Relaxed structures from a DFT study of S at the Σ7 (321)[-111] symmetric tilt grain boundary in fcc Cu

They can include metastable forms and reference structures, such as a clean host or a free molecule. Learned potentials proposed many of the starting structures, and made any amorphous part.

A periodic cell (199 Cu and 1 S atoms), relaxed in r2SCAN with the first 32 atoms held:
200
Lattice="8.2576 -3.8621 0 8.2576 7.7243 0 0 0 24.3917" pbc="T T T"
Cu 5.228 -0.902 0.662
Cu 3.164 2.96 0.662
Cu 9.357 2.96 0.662
Cu 7.293 6.822 0.662
Cu 3.298 0.558 1.048
Cu 9.491 0.558 1.048
Cu 7.427 4.42 1.048
Cu 13.62 4.42 1.048
Cu 9.492 -2.159 1.667
Cu 7.427 1.703 1.667
Cu 13.621 1.704 1.667
Cu 11.556 5.566 1.667
Cu 7.43 -0.774 1.836
Cu 5.365 3.088 1.836
Cu 11.559 3.088 1.836
Cu 9.494 6.95 1.836
Cu 4.968 -0.919 22.712
Cu 11.162 -0.919 22.712
Cu 9.097 2.943 22.712
Cu 15.29 2.943 22.712
Cu 6.919 -2.384 23.582
Cu 4.854 1.478 23.582
Cu 11.048 1.478 23.582
Cu 8.983 5.34 23.582
Cu 0.879 0.191 23.867
Cu 7.073 0.191 23.867
Cu 5.008 4.053 23.867
Cu 11.202 4.053 23.867
Cu 2.865 -1.233 23.986
Cu 9.059 -1.233 23.986
Cu 6.994 2.629 23.986
Cu 13.188 2.629 23.986
Cu 7.433 -3.178 2.493
Cu 5.37 0.683 2.497
Cu 11.564 0.684 2.493
Cu 9.5 4.543 2.497
Cu 5.389 -1.778 3.003
Cu 3.327 2.081 3.002
Cu 9.521 2.083 3.004
Cu 7.457 5.945 3.004
Cu 3.295 -0.413 3.41
Cu 9.489 -0.412 3.408
Cu 7.426 3.45 3.414
Cu 13.618 3.451 3.408
Cu 1.246 0.916 3.94
Cu 7.44 0.92 3.943
Cu 5.377 4.783 3.941
Cu 11.568 4.779 3.944
Cu 7.449 -1.529 4.367
Cu 5.387 2.331 4.374
Cu 11.581 2.331 4.375
Cu 9.517 6.188 4.375
Cu 5.372 -0.14 4.884
Cu 11.564 -0.141 4.875
Cu 9.502 3.716 4.889
Cu 15.696 3.722 4.88
Cu 3.314 1.228 5.356
Cu 9.51 1.231 5.362
Cu 7.448 5.097 5.364
Cu 13.638 5.095 5.356
Cu 3.318 -1.257 5.807
Cu 9.504 -1.258 5.797
Cu 7.444 2.607 5.812
Cu 13.639 2.613 5.802
Cu 1.259 0.105 6.303
Cu 7.449 0.113 6.304
Cu 5.385 3.979 6.296
Cu 11.576 3.975 6.31
Cu 7.445 -2.354 6.783
Cu 5.38 1.503 6.792
Cu 11.572 1.51 6.791
Cu 9.512 5.363 6.797
Cu 3.319 2.899 7.231
Cu 5.393 -0.959 7.255
Cu 9.515 2.898 7.271
Cu 7.455 6.77 7.258
Cu 3.333 0.38 7.738
Cu 9.515 0.391 7.737
Cu 7.457 4.265 7.74
Cu 13.646 4.273 7.731
Cu 9.505 -2.111 8.163
Cu 7.454 1.763 8.182
Cu 13.647 1.783 8.164
Cu 11.58 5.64 8.177
Cu 7.446 -0.719 8.698
Cu 5.406 3.145 8.667
Cu 11.588 3.151 8.712
Cu 9.526 6.992 8.706
Cu 7.429 -3.151 9.232
Cu 11.564 0.705 9.191
Cu 9.498 4.559 9.248
Cu 5.396 0.711 9.259
Cu 3.326 2.049 9.522
Cu 5.398 -1.749 9.597
Cu 9.537 2.086 9.621
Cu 7.479 5.966 9.606
Cu 9.474 -0.534 10.072
Cu 7.456 3.369 10.09
Cu 13.656 3.407 10.089
Cu 3.311 -0.453 10.158
Cu 1.224 0.891 10.518
Cu 7.513 0.919 10.543
Cu 5.433 4.834 10.487
Cu 11.566 4.847 10.498
Cu 7.544 -1.489 11.38
S 11.794 -0.154 11.445
Cu 5.599 2.33 11.365
Cu 11.71 2.552 11.352
Cu 9.598 6.223 11.378
Cu 5.297 -0.187 11.684
Cu 9.441 3.588 11.688
Cu 15.628 3.644 11.68
Cu 9.748 1.103 11.82
Cu 3.33 1.358 11.805
Cu 7.493 5.054 11.801
Cu 13.656 5.097 11.792
Cu 11.268 4.77 12.843
Cu 9.201 -2.954 12.859
Cu 7.144 0.898 12.866
Cu 13.308 0.921 12.873
Cu 2.907 -0.523 13.185
Cu 9 -0.576 13.322
Cu 6.991 3.307 13.289
Cu 13.214 3.328 13.27
Cu 9.071 2.117 13.825
Cu 4.935 -1.705 13.865
Cu 6.998 6.006 13.853
Cu 7.007 -3.088 14.04
Cu 4.941 0.78 14.044
Cu 2.834 2.099 13.959
Cu 9.067 4.612 14.025
Cu 11.105 0.72 14.16
Cu 6.967 -0.682 14.733
Cu 4.927 3.174 14.741
Cu 11.128 3.161 14.673
Cu 9.068 7.025 14.675
Cu 9.025 -2.103 15.24
Cu 6.981 1.778 15.219
Cu 13.176 1.778 15.211
Cu 11.107 5.638 15.178
Cu 2.884 0.372 15.637
Cu 9.067 0.407 15.641
Cu 7.019 4.277 15.626
Cu 13.206 4.275 15.621
Cu 9.069 2.936 16.123
Cu 15.264 2.943 16.139
Cu 4.928 -0.935 16.16
Cu 11.125 -0.927 16.191
Cu 6.985 -2.337 16.598
Cu 4.924 1.517 16.593
Cu 11.126 1.536 16.602
Cu 9.063 5.388 16.569
Cu 0.817 0.129 17.093
Cu 7.005 0.137 17.104
Cu 4.951 4.006 17.108
Cu 11.139 4 17.073
Cu 2.873 -1.246 17.571
Cu 9.061 -1.236 17.589
Cu 7.006 2.631 17.57
Cu 13.204 2.632 17.569
Cu 2.875 1.243 18.027
Cu 9.074 1.256 18.017
Cu 7.015 5.119 18.012
Cu 13.199 5.109 18.023
Cu 4.939 -0.119 18.523
Cu 11.136 -0.111 18.532
Cu 9.074 3.747 18.505
Cu 15.267 3.748 18.518
Cu 7.011 -1.509 19.014
Cu 4.951 2.354 19.006
Cu 11.148 2.361 19.005
Cu 9.08 6.214 19.001
Cu 9.073 -2.905 19.472
Cu 7.011 0.962 19.467
Cu 13.21 0.964 19.471
Cu 11.141 4.819 19.464
Cu 2.881 -0.399 19.958
Cu 9.075 -0.392 19.962
Cu 7.015 3.471 19.952
Cu 13.207 3.469 19.958
Cu 4.954 -1.77 20.392
Cu 2.89 2.091 20.39
Cu 9.086 2.095 20.385
Cu 7.022 5.957 20.385
Cu 7.011 -3.138 20.918
Cu 4.947 0.723 20.914
Cu 11.141 0.726 20.915
Cu 9.078 4.584 20.909
Cu 4.979 3.159 21.448
Cu 9.106 7.02 21.448
Cu 7.043 -0.702 21.452
Cu 11.172 3.158 21.451
Cu 9.07 -2.098 21.8
Cu 7.007 1.768 21.796
Cu 13.2 1.765 21.8
Cu 11.133 5.625 21.799
Cu 2.895 0.499 22.333
Cu 9.09 0.502 22.334
Cu 7.026 4.361 22.33
Cu 13.218 4.362 22.334

A periodic cell (199 Cu and 1 S atoms), relaxed in r2SCAN with the first 32 atoms held:
200
Lattice="8.2576 -3.8621 0 8.2576 7.7243 0 0 0 24.3917" pbc="T T T"
Cu 5.228 -0.902 0.662
Cu 3.164 2.96 0.662
Cu 9.357 2.96 0.662
Cu 7.293 6.822 0.662
Cu 3.298 0.558 1.048
Cu 9.491 0.558 1.048
Cu 7.427 4.42 1.048
Cu 13.62 4.42 1.048
Cu 9.492 -2.159 1.667
Cu 7.427 1.703 1.667
Cu 13.621 1.704 1.667
Cu 11.556 5.566 1.667
Cu 7.43 -0.774 1.836
Cu 5.365 3.088 1.836
Cu 11.559 3.088 1.836
Cu 9.494 6.95 1.836
Cu 4.968 -0.919 22.712
Cu 11.162 -0.919 22.712
Cu 9.097 2.943 22.712
Cu 15.29 2.943 22.712
Cu 6.919 -2.384 23.582
Cu 4.854 1.478 23.582
Cu 11.048 1.478 23.582
Cu 8.983 5.34 23.582
Cu 0.879 0.191 23.867
Cu 7.073 0.191 23.867
Cu 5.008 4.053 23.867
Cu 11.202 4.053 23.867
Cu 2.865 -1.233 23.986
Cu 9.059 -1.233 23.986
Cu 6.994 2.629 23.986
Cu 13.188 2.629 23.986
Cu 7.427 -3.179 2.498
Cu 5.363 0.682 2.499
Cu 11.557 0.683 2.495
Cu 9.492 4.546 2.497
Cu 5.381 -1.78 3.007
Cu 3.315 2.081 3.005
Cu 9.509 2.082 3.005
Cu 7.445 5.946 3.01
Cu 3.28 -0.412 3.416
Cu 9.473 -0.414 3.414
Cu 7.409 3.448 3.418
Cu 13.603 3.45 3.417
Cu 1.228 0.917 3.947
Cu 7.42 0.916 3.947
Cu 5.357 4.781 3.946
Cu 11.552 4.783 3.947
Cu 7.429 -1.531 4.38
Cu 5.363 2.329 4.377
Cu 11.558 2.33 4.377
Cu 9.494 6.193 4.383
Cu 5.347 -0.144 4.893
Cu 11.539 -0.144 4.885
Cu 9.475 3.72 4.885
Cu 15.672 3.725 4.898
Cu 3.289 1.228 5.369
Cu 9.481 1.229 5.362
Cu 7.416 5.092 5.37
Cu 13.613 5.097 5.371
Cu 3.286 -1.253 5.817
Cu 9.475 -1.26 5.807
Cu 7.409 2.606 5.813
Cu 13.606 2.61 5.81
Cu 1.225 0.114 6.32
Cu 7.418 0.106 6.319
Cu 5.349 3.976 6.306
Cu 11.541 3.975 6.305
Cu 7.403 -2.35 6.816
Cu 5.338 1.502 6.808
Cu 11.536 1.507 6.796
Cu 9.463 5.367 6.797
Cu 5.344 -0.955 7.281
Cu 3.276 2.9 7.252
Cu 9.473 2.901 7.258
Cu 7.406 6.761 7.263
Cu 9.49 0.389 7.738
Cu 13.596 4.257 7.745
Cu 3.289 0.397 7.762
Cu 7.408 4.251 7.767
Cu 9.46 -2.093 8.191
Cu 7.395 1.78 8.161
Cu 13.589 1.77 8.179
Cu 11.513 5.625 8.178
Cu 7.396 -0.732 8.735
Cu 11.539 3.148 8.704
Cu 5.322 3.157 8.689
Cu 9.463 6.998 8.705
Cu 7.359 -3.161 9.257
Cu 5.314 0.718 9.321
Cu 11.502 0.713 9.258
Cu 9.427 4.573 9.264
Cu 5.312 -1.788 9.601
Cu 3.286 2.108 9.592
Cu 9.516 2.134 9.591
Cu 7.409 5.95 9.595
Cu 3.248 -0.499 10.114
Cu 13.588 3.344 10.114
Cu 9.476 -0.533 10.164
Cu 7.369 3.318 10.173
Cu 1.163 0.902 10.513
S 7.489 0.898 10.477
Cu 5.337 4.759 10.515
Cu 11.501 4.781 10.519
Cu 11.682 2.41 11.425
Cu 9.588 6.263 11.44
Cu 7.495 -1.547 11.539
Cu 5.376 2.429 11.614
Cu 11.496 -0.177 11.682
Cu 9.448 3.702 11.699
Cu 15.615 3.654 11.684
Cu 5.158 -0.268 11.753
Cu 3.246 1.236 11.765
Cu 9.579 1.262 11.793
Cu 13.602 5.042 11.78
Cu 7.446 5.092 11.779
Cu 7.152 0.891 12.772
Cu 0.971 0.906 12.87
Cu 5.12 4.763 12.864
Cu 11.305 4.763 12.878
Cu 2.918 -0.549 13.267
Cu 9.146 -0.537 13.269
Cu 7.075 3.323 13.273
Cu 13.238 3.289 13.279
Cu 4.992 -1.715 13.865
Cu 9.114 2.147 13.874
Cu 2.935 2.151 13.867
Cu 7.057 6.016 13.868
Cu 7.043 -3.095 14.045
Cu 4.988 0.774 14.042
Cu 11.181 0.778 14.048
Cu 9.115 4.632 14.063
Cu 7.055 -0.674 14.655
Cu 4.989 3.177 14.694
Cu 11.171 3.179 14.717
Cu 9.11 7.042 14.706
Cu 9.093 -2.08 15.213
Cu 7.026 1.768 15.18
Cu 13.22 1.772 15.217
Cu 11.159 5.646 15.216
Cu 2.93 0.416 15.624
Cu 9.125 0.412 15.629
Cu 7.057 4.276 15.629
Cu 13.252 4.276 15.623
Cu 4.984 -0.914 16.141
Cu 11.175 -0.918 16.146
Cu 15.299 2.945 16.148
Cu 9.103 2.941 16.155
Cu 7.033 -2.322 16.567
Cu 4.972 1.533 16.577
Cu 11.16 1.531 16.586
Cu 9.098 5.395 16.585
Cu 0.852 0.143 17.092
Cu 7.049 0.142 17.077
Cu 4.981 4.001 17.093
Cu 11.174 4.006 17.096
Cu 2.911 -1.227 17.573
Cu 9.106 -1.23 17.572
Cu 7.038 2.627 17.559
Cu 13.231 2.635 17.571
Cu 2.913 1.258 18.015
Cu 9.105 1.255 18.019
Cu 7.041 5.12 18.017
Cu 13.236 5.123 18.012
Cu 4.974 -0.108 18.512
Cu 11.165 -0.11 18.517
Cu 9.099 3.754 18.519
Cu 15.293 3.757 18.512
Cu 7.044 -1.502 18.997
Cu 4.977 2.358 19.001
Cu 11.169 2.36 19.003
Cu 9.107 6.223 19.005
Cu 9.101 -2.899 19.465
Cu 7.035 0.963 19.459
Cu 13.229 0.965 19.463
Cu 11.165 4.828 19.465
Cu 7.031 3.469 19.949
Cu 2.906 -0.389 19.955
Cu 9.096 -0.391 19.955
Cu 13.226 3.474 19.952
Cu 4.977 -1.764 20.383
Cu 2.911 2.097 20.385
Cu 9.102 2.097 20.386
Cu 7.039 5.961 20.383
Cu 7.027 -3.136 20.91
Cu 4.963 0.726 20.912
Cu 11.156 0.726 20.912
Cu 9.091 4.589 20.915
Cu 7.052 -0.701 21.447
Cu 4.987 3.162 21.446
Cu 11.18 3.161 21.448
Cu 9.117 7.023 21.45
Cu 9.081 -2.094 21.795
Cu 7.016 1.767 21.795
Cu 13.21 1.769 21.794
Cu 11.147 5.631 21.795
Cu 2.903 0.501 22.331
Cu 9.096 0.501 22.33
Cu 7.03 4.362 22.326
Cu 13.226 4.362 22.329

A periodic cell (199 Cu and 1 S atoms), relaxed in r2SCAN with the first 32 atoms held:
200
Lattice="8.2576 -3.8621 0 8.2576 7.7243 0 0 0 24.3917" pbc="T T T"
Cu 5.228 -0.902 0.662
Cu 3.164 2.96 0.662
Cu 9.357 2.96 0.662
Cu 7.293 6.822 0.662
Cu 3.298 0.558 1.048
Cu 9.491 0.558 1.048
Cu 7.427 4.42 1.048
Cu 13.62 4.42 1.048
Cu 9.492 -2.159 1.667
Cu 7.427 1.703 1.667
Cu 13.621 1.704 1.667
Cu 11.556 5.566 1.667
Cu 7.43 -0.774 1.836
Cu 5.365 3.088 1.836
Cu 11.559 3.088 1.836
Cu 9.494 6.95 1.836
Cu 4.968 -0.919 22.712
Cu 11.162 -0.919 22.712
Cu 9.097 2.943 22.712
Cu 15.29 2.943 22.712
Cu 6.919 -2.384 23.582
Cu 4.854 1.478 23.582
Cu 11.048 1.478 23.582
Cu 8.983 5.34 23.582
Cu 0.879 0.191 23.867
Cu 7.073 0.191 23.867
Cu 5.008 4.053 23.867
Cu 11.202 4.053 23.867
Cu 2.865 -1.233 23.986
Cu 9.059 -1.233 23.986
Cu 6.994 2.629 23.986
Cu 13.188 2.629 23.986
Cu 7.428 -3.181 2.494
Cu 5.365 0.683 2.493
Cu 11.559 0.682 2.497
Cu 9.493 4.544 2.493
Cu 5.382 -1.782 3.001
Cu 3.319 2.082 3.006
Cu 9.514 2.082 3.005
Cu 7.446 5.942 3.004
Cu 3.283 -0.413 3.412
Cu 9.479 -0.412 3.413
Cu 7.414 3.448 3.413
Cu 13.603 3.446 3.41
Cu 1.231 0.916 3.944
Cu 7.429 0.922 3.939
Cu 5.361 4.778 3.947
Cu 11.549 4.776 3.943
Cu 7.433 -1.533 4.367
Cu 5.371 2.329 4.375
Cu 11.565 2.327 4.379
Cu 9.497 6.189 4.37
Cu 5.351 -0.141 4.875
Cu 11.55 -0.145 4.889
Cu 9.481 3.715 4.886
Cu 15.67 3.715 4.879
Cu 3.294 1.227 5.367
Cu 9.494 1.231 5.368
Cu 7.423 5.085 5.364
Cu 13.609 5.087 5.354
Cu 3.284 -1.261 5.804
Cu 9.483 -1.258 5.805
Cu 7.421 2.607 5.815
Cu 13.612 2.602 5.811
Cu 1.225 0.102 6.302
Cu 7.423 0.117 6.284
Cu 5.361 3.971 6.316
Cu 11.55 3.965 6.312
Cu 7.407 -2.363 6.775
Cu 5.35 1.508 6.798
Cu 11.547 1.502 6.807
Cu 9.475 5.357 6.791
Cu 5.341 -0.96 7.228
Cu 3.29 2.897 7.259
Cu 9.489 2.899 7.267
Cu 7.417 6.746 7.25
Cu 3.288 0.39 7.746
Cu 9.487 0.386 7.748
Cu 13.604 4.246 7.739
Cu 7.431 4.252 7.761
Cu 9.465 -2.104 8.168
Cu 7.414 1.763 8.18
Cu 13.605 1.766 8.191
Cu 11.521 5.619 8.171
Cu 7.392 -0.705 8.637
Cu 5.356 3.14 8.711
Cu 11.558 3.132 8.73
Cu 9.488 6.984 8.692
Cu 7.375 -3.179 9.182
Cu 5.326 0.707 9.248
Cu 11.515 0.695 9.259
Cu 9.49 4.556 9.272
Cu 5.315 -1.759 9.526
Cu 3.286 2.098 9.585
Cu 9.492 2.08 9.595
Cu 7.448 5.956 9.6
Cu 3.278 -0.494 10.13
Cu 9.439 -0.503 10.111
Cu 7.428 3.355 10.12
Cu 13.631 3.377 10.151
Cu 1.227 0.857 10.497
Cu 7.393 0.931 10.521
Cu 5.358 4.787 10.512
Cu 11.609 4.792 10.535
Cu 5.482 2.407 11.424
Cu 11.684 2.387 11.398
Cu 9.629 6.216 11.421
S 7.894 -1.65 11.609
Cu 5.592 -2.523 11.75
Cu 11.522 -0.176 11.665
Cu 5.271 -0.129 11.681
Cu 15.66 3.58 11.716
Cu 9.481 3.675 11.675
Cu 3.312 1.261 11.785
Cu 9.542 1.252 11.789
Cu 7.471 5.057 11.78
Cu 1.027 0.848 12.916
Cu 7.14 0.98 12.89
Cu 5.112 4.774 12.861
Cu 11.345 4.764 12.859
Cu 2.952 -0.561 13.247
Cu 13.303 3.346 13.178
Cu 9.102 -0.518 13.304
Cu 7.058 3.343 13.302
Cu 4.992 -1.726 13.868
Cu 9.114 2.146 13.876
Cu 2.932 2.163 13.883
Cu 7.072 6.003 13.866
Cu 11.171 0.767 14.036
Cu 9.139 4.62 14.044
Cu 4.978 0.761 14.071
Cu 7.044 -3.132 14.152
Cu 7.027 -0.667 14.745
Cu 4.985 3.187 14.711
Cu 11.194 3.173 14.679
Cu 9.124 7.018 14.73
Cu 9.09 -2.082 15.24
Cu 7.025 1.788 15.237
Cu 13.223 1.793 15.187
Cu 11.159 5.635 15.214
Cu 2.925 0.414 15.623
Cu 9.12 0.416 15.638
Cu 7.066 4.285 15.637
Cu 13.249 4.269 15.621
Cu 4.97 -0.922 16.155
Cu 11.172 -0.914 16.159
Cu 9.117 2.947 16.151
Cu 15.303 2.931 16.164
Cu 7.029 -2.329 16.607
Cu 4.963 1.535 16.59
Cu 11.169 1.535 16.575
Cu 9.102 5.389 16.599
Cu 0.851 0.14 17.108
Cu 7.045 0.148 17.115
Cu 4.984 4.013 17.09
Cu 11.181 4.002 17.088
Cu 2.907 -1.23 17.573
Cu 9.105 -1.225 17.587
Cu 7.041 2.638 17.581
Cu 13.236 2.633 17.57
Cu 2.909 1.257 18.019
Cu 9.11 1.261 18.019
Cu 7.042 5.117 18.028
Cu 13.23 5.118 18.021
Cu 4.971 -0.109 18.521
Cu 11.168 -0.105 18.519
Cu 9.104 3.753 18.52
Cu 15.291 3.752 18.527
Cu 7.041 -1.503 19.013
Cu 4.976 2.361 19.005
Cu 11.174 2.36 19.001
Cu 9.106 6.22 19.014
Cu 9.1 -2.898 19.474
Cu 7.037 0.967 19.474
Cu 13.23 0.966 19.468
Cu 11.163 4.825 19.466
Cu 2.904 -0.389 19.956
Cu 9.098 -0.387 19.962
Cu 7.034 3.473 19.962
Cu 13.225 3.473 19.959
Cu 4.973 -1.766 20.389
Cu 2.911 2.099 20.386
Cu 9.106 2.099 20.387
Cu 7.039 5.959 20.391
Cu 7.026 -3.135 20.92
Cu 4.961 0.727 20.914
Cu 11.157 0.729 20.915
Cu 9.092 4.589 20.919
Cu 4.988 3.163 21.45
Cu 11.182 3.163 21.45
Cu 7.051 -0.7 21.452
Cu 9.118 7.023 21.453
Cu 9.081 -2.094 21.798
Cu 7.016 1.768 21.8
Cu 13.209 1.769 21.797
Cu 11.146 5.631 21.796
Cu 2.903 0.502 22.331
Cu 9.096 0.502 22.332
Cu 7.031 4.363 22.334
Cu 13.224 4.364 22.335

A periodic cell (200 Cu and 1 S atoms), relaxed in r2SCAN with the first 32 atoms held:
201
Lattice="8.2576 -3.8621 0 8.2576 7.7243 0 0 0 24.3917" pbc="T T T"
Cu 5.228 -0.902 0.662
Cu 3.164 2.96 0.662
Cu 9.357 2.96 0.662
Cu 7.293 6.822 0.662
Cu 3.298 0.558 1.048
Cu 9.491 0.558 1.048
Cu 7.427 4.42 1.048
Cu 13.62 4.42 1.048
Cu 9.492 -2.159 1.667
Cu 7.427 1.703 1.667
Cu 13.621 1.704 1.667
Cu 11.556 5.566 1.667
Cu 7.43 -0.774 1.836
Cu 5.365 3.088 1.836
Cu 11.559 3.088 1.836
Cu 9.494 6.95 1.836
Cu 4.968 -0.919 22.712
Cu 11.162 -0.919 22.712
Cu 9.097 2.943 22.712
Cu 15.29 2.943 22.712
Cu 6.919 -2.384 23.582
Cu 4.854 1.478 23.582
Cu 11.048 1.478 23.582
Cu 8.983 5.34 23.582
Cu 0.879 0.191 23.867
Cu 7.073 0.191 23.867
Cu 5.008 4.053 23.867
Cu 11.202 4.053 23.867
Cu 2.865 -1.233 23.986
Cu 9.059 -1.233 23.986
Cu 6.994 2.629 23.986
Cu 13.188 2.629 23.986
Cu 7.426 -3.175 2.482
Cu 5.359 0.692 2.481
Cu 11.553 0.688 2.487
Cu 9.488 4.554 2.482
Cu 5.374 -1.772 2.99
Cu 3.312 2.091 3.002
Cu 9.507 2.092 2.991
Cu 7.439 5.95 2.995
Cu 3.272 -0.4 3.402
Cu 9.47 -0.402 3.407
Cu 7.402 3.459 3.396
Cu 13.595 3.456 3.398
Cu 1.222 0.934 3.946
Cu 7.417 0.935 3.926
Cu 5.347 4.784 3.938
Cu 11.539 4.791 3.93
Cu 7.422 -1.515 4.346
Cu 5.359 2.341 4.368
Cu 11.551 2.343 4.361
Cu 9.482 6.211 4.36
Cu 5.333 -0.122 4.854
Cu 11.533 -0.128 4.878
Cu 9.463 3.739 4.86
Cu 15.658 3.73 4.859
Cu 9.478 1.258 5.34
Cu 7.402 5.103 5.342
Cu 13.592 5.105 5.327
Cu 3.279 1.249 5.363
Cu 3.261 -1.235 5.785
Cu 9.464 -1.23 5.801
Cu 7.402 2.634 5.785
Cu 13.59 2.616 5.785
Cu 1.206 0.133 6.303
Cu 7.401 0.149 6.257
Cu 5.337 3.986 6.306
Cu 11.522 3.993 6.283
Cu 7.384 -2.337 6.731
Cu 5.328 1.525 6.788
Cu 11.528 1.53 6.781
Cu 9.444 5.39 6.768
Cu 5.309 -0.941 7.194
Cu 9.462 2.937 7.23
Cu 7.388 6.771 7.218
Cu 3.267 2.927 7.257
Cu 3.263 0.416 7.745
Cu 9.469 0.444 7.707
Cu 7.39 4.287 7.733
Cu 13.57 4.265 7.688
Cu 7.387 1.823 8.145
Cu 11.48 5.651 8.149
Cu 9.44 -2.059 8.164
Cu 13.577 1.791 8.171
Cu 7.377 -0.648 8.567
Cu 5.327 3.164 8.713
Cu 11.524 3.173 8.683
Cu 9.451 7.025 8.687
Cu 7.356 -3.169 9.113
Cu 5.3 0.727 9.224
Cu 11.499 0.75 9.238
Cu 9.407 4.604 9.221
Cu 5.262 -1.761 9.488
Cu 3.266 2.132 9.587
Cu 9.464 2.154 9.558
Cu 7.39 6 9.575
Cu 3.236 -0.475 10.12
Cu 9.459 -0.426 10.054
Cu 7.377 3.426 10.109
Cu 13.57 3.411 10.098
Cu 1.165 0.949 10.485
Cu 7.376 1.022 10.475
Cu 5.301 4.823 10.511
Cu 11.436 4.801 10.494
Cu 7.306 -1.425 10.797
Cu 5.453 2.434 11.45
Cu 11.659 2.436 11.421
Cu 9.563 6.294 11.425
Cu 5.256 -0.093 11.628
Cu 15.573 3.709 11.647
Cu 11.482 -0.142 11.681
Cu 9.495 1.291 11.732
Cu 9.397 3.721 11.675
Cu 13.465 5.164 11.725
Cu 3.263 1.271 11.768
Cu 7.407 5.148 11.761
S 7.518 -1.737 12.918
Cu 1.111 0.759 12.912
Cu 7.208 0.912 12.863
Cu 5.156 4.717 12.867
Cu 11.318 4.683 12.874
Cu 3.068 -0.621 13.205
Cu 7.158 3.3 13.233
Cu 13.326 3.274 13.227
Cu 9.344 -0.46 13.325
Cu 5.057 -1.807 13.939
Cu 3.041 2.12 13.901
Cu 9.212 2.101 13.884
Cu 7.13 5.896 13.914
Cu 5.05 0.721 14.09
Cu 11.296 0.747 14.114
Cu 9.188 4.55 14.116
Cu 15.343 4.382 14.362
Cu 5.092 3.149 14.72
Cu 11.263 3.139 14.741
Cu 9.216 6.942 14.758
Cu 7.099 -0.657 14.869
Cu 7.115 1.769 15.231
Cu 13.305 1.754 15.232
Cu 11.235 5.591 15.232
Cu 9.207 -2.123 15.282
Cu 3.005 0.361 15.627
Cu 9.214 0.399 15.692
Cu 7.137 4.218 15.675
Cu 13.291 4.213 15.723
Cu 5.03 -0.967 16.212
Cu 11.257 -0.95 16.173
Cu 9.188 2.899 16.184
Cu 15.368 2.85 16.237
Cu 5.04 1.497 16.594
Cu 11.247 1.507 16.624
Cu 9.171 5.337 16.634
Cu 7.093 -2.368 16.685
Cu 0.907 0.103 17.12
Cu 5.051 3.973 17.112
Cu 11.231 3.971 17.139
Cu 7.106 0.129 17.157
Cu 2.958 -1.261 17.598
Cu 9.162 -1.252 17.605
Cu 7.101 2.6 17.608
Cu 13.288 2.589 17.629
Cu 2.967 1.225 18.025
Cu 9.168 1.237 18.059
Cu 7.093 5.071 18.066
Cu 13.276 5.086 18.078
Cu 5.015 -0.133 18.55
Cu 11.217 -0.136 18.535
Cu 9.147 3.721 18.553
Cu 15.336 3.721 18.571
Cu 5.023 2.332 19.014
Cu 11.215 2.336 19.038
Cu 9.143 6.198 19.027
Cu 7.083 -1.521 19.052
Cu 9.141 -2.919 19.482
Cu 7.076 0.944 19.499
Cu 13.266 0.929 19.495
Cu 11.195 4.804 19.496
Cu 2.933 -0.407 19.971
Cu 9.134 -0.407 19.975
Cu 7.065 3.447 19.986
Cu 13.255 3.45 19.995
Cu 4.999 -1.779 20.411
Cu 2.943 2.081 20.391
Cu 9.133 2.082 20.409
Cu 7.065 5.938 20.412
Cu 7.051 -3.144 20.937
Cu 4.985 0.717 20.926
Cu 11.178 0.714 20.927
Cu 9.112 4.581 20.932
Cu 7.071 -0.712 21.476
Cu 5.003 3.145 21.468
Cu 11.197 3.15 21.473
Cu 9.133 7.014 21.466
Cu 9.101 -2.102 21.803
Cu 7.03 1.756 21.812
Cu 13.221 1.753 21.811
Cu 11.158 5.623 21.808
Cu 2.914 0.5 22.337
Cu 9.106 0.498 22.34
Cu 7.039 4.361 22.345
Cu 13.232 4.364 22.347
